Relaxed structures: Fm-3m CaS(100) on Im-3 IrP3(100)

4 cells of CaS(100) on 1 of IrP3(100), with [01-1] along [001]; the film is strained by −0.2% and −0.2% in the plane and +0.3% along its normal. The learned potential PET-MAD placed the film on the substrate, for up to three pairs of terminations. DFT then relaxed up to 6 Å on each side of the interface, with the rest of the substrate held and the rest of the film rigid, and the same atoms of each slab alone.

The interface (28 Ca, 24 Ir, 72 P and 28 S atoms), relaxed in r2SCAN+rVV10:
152
Lattice="8.0195 0 0 0 8.0195 0 0 0 56" pbc="T T F"
P 8.014 2.872 6.925
P 8.017 5.144 6.92
P 2.932 0 7.588
P 5.08 0.001 7.587
P 4.004 2.99 7.836
P 4.005 5.03 7.839
Ir 1.95 2.015 8.358
Ir 6.06 2.014 8.361
Ir 1.949 6.005 8.358
Ir 6.061 6.006 8.361
P 8.017 1.093 9.195
P 1.126 4.01 9.229
P 6.882 4.009 9.229
P 8.016 6.927 9.191
P 2.884 1.181 10.301
P 5.126 1.181 10.302
P 2.885 6.838 10.302
P 5.126 6.838 10.304
P 0.001 1.115 11.519
P 1.169 4.01 11.453
P 6.849 4.011 11.453
P 0 6.907 11.519
Ir 2.005 2.005 12.323
Ir 6.015 2.005 12.323
Ir 2.005 6.015 12.323
Ir 6.015 6.015 12.323
P 2.841 0 13.213
P 5.178 0 13.213
P 4.01 2.895 13.159
P 4.01 5.125 13.159
P 1.115 2.841 14.328
P 6.904 2.841 14.328
P 1.115 5.178 14.328
P 6.904 5.178 14.328
P 2.841 0 15.443
P 5.178 0 15.443
P 4.01 2.895 15.496
P 4.01 5.125 15.496
Ir 2.005 2.005 16.333
Ir 6.015 2.005 16.333
Ir 2.005 6.015 16.333
Ir 6.015 6.015 16.333
P 0 1.115 17.169
P 1.169 4.01 17.223
P 6.851 4.01 17.223
P 0 6.904 17.169
P 2.895 1.169 18.338
P 5.125 1.169 18.338
P 2.895 6.851 18.338
P 5.125 6.851 18.338
P 0 1.115 19.506
P 1.169 4.01 19.453
P 6.851 4.01 19.453
P 0 6.904 19.506
Ir 2.005 2.005 20.342
Ir 6.015 2.005 20.342
Ir 2.005 6.015 20.342
Ir 6.015 6.015 20.342
P 2.841 0 21.232
P 5.178 0 21.232
P 4.01 2.895 21.179
P 4.01 5.125 21.179
P 1.115 2.841 22.347
P 6.904 2.841 22.347
P 1.115 5.178 22.347
P 6.904 5.178 22.347
P 2.841 0 23.462
P 5.178 0 23.462
P 4.01 2.895 23.516
P 4.01 5.125 23.516
Ir 2.005 2.005 24.352
Ir 6.015 2.005 24.352
Ir 2.005 6.015 24.352
Ir 6.015 6.015 24.352
P 0 1.114 25.137
P 0 6.907 25.136
P 1.168 4.01 25.22
P 6.851 4.01 25.22
P 2.887 1.171 26.395
P 5.133 1.171 26.396
P 2.889 6.85 26.394
P 5.135 6.85 26.396
P 0.001 1.097 27.436
P 1.147 4.01 27.436
P 6.873 4.01 27.437
P 0 6.924 27.435
Ir 1.937 1.998 28.331
Ir 6.085 1.996 28.33
Ir 1.936 6.023 28.329
Ir 6.085 6.023 28.331
P 4.011 2.991 28.861
P 4.01 5.029 28.863
P 2.858 0 29.342
P 5.161 0 29.34
P 0.006 2.674 29.818
P 0.007 5.348 29.817
Ca 2.188 4.014 31.81
Ca 5.859 4.014 31.798
S 0.014 2.042 31.952
S 0.014 5.985 31.951
Ca 2.155 0.004 32.069
Ca 5.895 0.004 32.062
S 4.025 2.034 32.213
S 4.025 5.994 32.214
S 1.981 0.004 34.891
S 6.07 0.004 34.889
Ca 0.015 2.042 34.929
Ca 4.026 2.034 34.918
S 1.996 4.014 34.861
S 6.055 4.014 34.864
Ca 0.015 5.986 34.929
Ca 4.026 5.995 34.919
Ca 2.022 0.005 37.735
Ca 6.031 0.005 37.735
S 0.017 2.01 37.735
S 4.026 2.01 37.735
Ca 2.022 4.014 37.735
Ca 6.031 4.014 37.735
S 0.017 6.019 37.735
S 4.026 6.019 37.735
S 2.022 0.005 40.587
S 6.031 0.005 40.587
Ca 0.017 2.01 40.587
Ca 4.026 2.01 40.587
S 2.022 4.014 40.587
S 6.031 4.014 40.587
Ca 0.017 6.019 40.587
Ca 4.026 6.019 40.587
Ca 2.022 0.005 43.438
Ca 6.031 0.005 43.438
S 0.017 2.01 43.438
S 4.026 2.01 43.438
Ca 2.022 4.014 43.438
Ca 6.031 4.014 43.438
S 0.017 6.019 43.438
S 4.026 6.019 43.438
S 2.022 0.004 46.263
S 6.032 0.004 46.263
Ca 0.019 2.009 46.297
Ca 4.028 2.009 46.297
S 2.022 4.014 46.263
S 6.032 4.014 46.263
Ca 0.019 6.018 46.297
Ca 4.028 6.018 46.297
Ca 2.025 0.002 49.058
Ca 6.035 0.002 49.058
S 0.02 2.007 49.14
S 4.029 2.007 49.14
Ca 2.025 4.012 49.058
Ca 6.035 4.012 49.058
S 0.02 6.017 49.14
S 4.029 6.017 49.14

The strained slab of Fm-3m CaS(100) alone (28 Ca and 28 S atoms), relaxed in r2SCAN+rVV10:
56
Lattice="8.0195 0 0 0 8.0195 0 0 0 30.24" pbc="T T F"
S 0.024 2.01 6.564
S 4.033 2.01 6.564
S 0.024 6.019 6.564
S 4.033 6.019 6.564
Ca 2.029 0.004 6.658
Ca 6.038 0.004 6.658
Ca 2.029 4.014 6.658
Ca 6.038 4.014 6.658
S 2.028 0.006 9.438
S 6.037 0.006 9.438
Ca 0.023 2.01 9.416
Ca 4.033 2.01 9.416
S 2.028 4.015 9.438
S 6.037 4.015 9.438
Ca 0.023 6.02 9.416
Ca 4.033 6.02 9.416
Ca 2.027 0.007 12.268
Ca 6.037 0.007 12.268
S 0.023 2.012 12.268
S 4.032 2.012 12.268
Ca 2.027 4.016 12.268
Ca 6.037 4.016 12.268
S 0.023 6.021 12.268
S 4.032 6.021 12.268
S 2.027 0.007 15.12
S 6.037 0.007 15.12
Ca 0.023 2.012 15.12
Ca 4.032 2.012 15.12
S 2.027 4.016 15.12
S 6.037 4.016 15.12
Ca 0.023 6.021 15.12
Ca 4.032 6.021 15.12
Ca 2.027 0.007 17.972
Ca 6.037 0.007 17.972
S 0.023 2.012 17.972
S 4.032 2.012 17.972
Ca 2.027 4.016 17.972
Ca 6.037 4.016 17.972
S 0.023 6.021 17.972
S 4.032 6.021 17.972
S 2.028 0.006 20.796
S 6.038 0.006 20.796
Ca 0.025 2.011 20.831
Ca 4.034 2.011 20.831
S 2.028 4.016 20.796
S 6.038 4.016 20.796
Ca 0.025 6.02 20.831
Ca 4.034 6.02 20.831
Ca 2.031 0.004 23.592
Ca 6.041 0.004 23.592
Ca 2.031 4.014 23.592
Ca 6.041 4.014 23.592
S 0.026 2.01 23.673
S 4.035 2.01 23.673
S 0.026 6.019 23.673
S 4.035 6.019 23.673
